Relaxed point defects in C9N4Be24 (I4/m)

Each is one defect in a periodic cell, named by the atoms that it adds and removes. Nearby atoms may have rearranged, and its site needn't be the most stable one. Unless it was free, the lattice is the bulk crystal's, which may come from another functional.

One N vacancy (Be72C27N11, net moment 0.2 μB), relaxed in r2SCAN:
110
Lattice="5.4171 -5.4171 -6.4333 -5.4171 -5.4171 -6.4333 -5.4171 5.4171 -6.4333" pbc="T T T"
Be -4.111 -6.223 -16.076
Be -4.623 -4.111 -16.077
C -2.854 -7.044 -15.007
C -3.79 -2.86 -15.014
Be -1.669 -7.941 -13.932
Be -4.104 -6.209 -13.947
Be -1.904 -5.797 -13.934
Be -4.617 -4.11 -13.941
Be -2.525 -3.738 -13.939
Be -7.09 -2.536 -13.945
Be -5.043 -1.905 -13.939
Be -2.9 -1.678 -13.936
N -0.896 -6.782 -12.867
C -3.286 -4.994 -12.867
C -5.844 -3.286 -12.867
C -1.634 -2.558 -12.867
C -8.27 -1.611 -12.867
N -4.068 -0.904 -12.867
C -0.005 -0.002 -12.867
Be 0.802 -9.535 -11.799
Be -1.669 -7.941 -11.801
Be 0.385 -7.332 -11.79
Be -4.104 -6.209 -11.786
Be -1.904 -5.797 -11.799
Be -4.617 -4.11 -11.792
Be -2.525 -3.738 -11.794
Be -0.383 -3.503 -11.802
Be -7.09 -2.536 -11.789
Be -5.043 -1.905 -11.794
Be -2.9 -1.678 -11.797
Be -0.813 -1.306 -11.799
Be -9.56 -0.807 -11.798
Be -3.512 0.383 -11.797
Be -1.307 0.799 -11.799
Be -7.419 -0.44 -11.728
C -0.422 -8.706 -10.725
C -2.854 -7.044 -10.727
N 1.365 -6.333 -10.727
N -1.358 -4.507 -10.727
C -3.79 -2.86 -10.719
C 0.428 -2.128 -10.725
N -6.334 -1.364 -10.72
C -2.133 -0.428 -10.72
C -8.698 0.42 -10.727
N -4.505 1.371 -10.719
Be -1.678 -7.945 -9.652
Be 2.519 -7.092 -9.653
Be -4.111 -6.223 -9.658
Be -1.898 -5.797 -9.671
Be 1.915 -5.036 -9.653
Be -4.623 -4.111 -9.657
Be -2.524 -3.739 -9.666
Be -0.376 -3.514 -9.666
Be -5.037 -1.917 -9.65
Be -0.797 -1.301 -9.652
Be -3.733 2.527 -9.651
Be 0.38 -7.334 -9.65
Be 1.684 -2.89 -9.649
Be -7.095 -2.528 -9.648
Be -2.898 -1.675 -9.647
Be -7.316 -0.38 -9.629
Be -3.502 0.381 -9.647
Be -1.306 0.799 -9.648
Be -7.941 1.678 -9.634
Be -5.793 1.903 -9.634
N -0.917 -6.781 -8.58
C 3.284 -5.845 -8.58
C -3.281 -4.997 -8.573
N 0.912 -4.046 -8.581
C -5.839 -3.289 -8.575
C -1.62 -2.564 -8.573
N -4.052 -0.916 -8.573
C 0.002 -0.002 -8.578
N -6.775 0.911 -8.573
C -2.558 1.628 -8.576
C -4.989 3.289 -8.575
Be -2.001 -5.857 -7.572
Be -0.351 -3.405 -7.57
Be -4.143 -6.225 -7.502
Be 1.905 -5.034 -7.503
Be 4.11 -4.618 -7.501
Be -4.615 -4.118 -7.501
Be -2.521 -3.741 -7.53
Be 1.7 -2.893 -7.51
Be -5.032 -1.915 -7.51
Be -2.888 -1.682 -7.508
Be -0.805 -1.28 -7.507
Be -3.504 0.377 -7.506
Be -1.305 0.804 -7.508
Be -5.8 1.914 -7.498
Be -3.741 2.516 -7.506
Be -6.23 4.111 -7.501
C 2.859 -3.79 -6.433
C -3.754 -2.886 -6.433
C 0.413 -2.145 -6.433
C -2.128 -0.427 -6.433
N -4.505 1.365 -6.433
Be 1.7 -2.893 -5.357
Be -2.888 -1.682 -5.359
Be -0.805 -1.28 -5.359
Be -3.504 0.377 -5.361
Be -1.305 0.804 -5.358
Be -3.741 2.516 -5.361
Be -2.521 -3.741 -5.337
Be -0.351 -3.405 -5.296
C -1.62 -2.564 -4.294
C 0.002 -0.002 -4.289
C -2.558 1.628 -4.291
Be -0.797 -1.301 -3.215
Be -1.306 0.799 -3.219
